Relaxed crystal structures

Bi5In2O12 (C2/m), relaxed in r2SCAN+rVV10:
{"group": "C2/m", "cell": {"a": 12.314, "b": 6.446, "c": 7.134, "beta": 106.16}, "sites": [["Bi", "2a", 0, 0, 0], ["Bi", "4i", 0.3062, 0, 0.6493], ["Bi", "4i", 0.3089, 0, 0.1364], ["In", "4h", 0, 0.2414, 0.5], ["O", "4i", 0.0218, 0, 0.3104], ["O", "4i", 0.4954, 0, 0.7007], ["O", "8j", 0.137, 0.2157, 0.0409], ["O", "8j", 0.178, 0.2931, 0.6032]]}
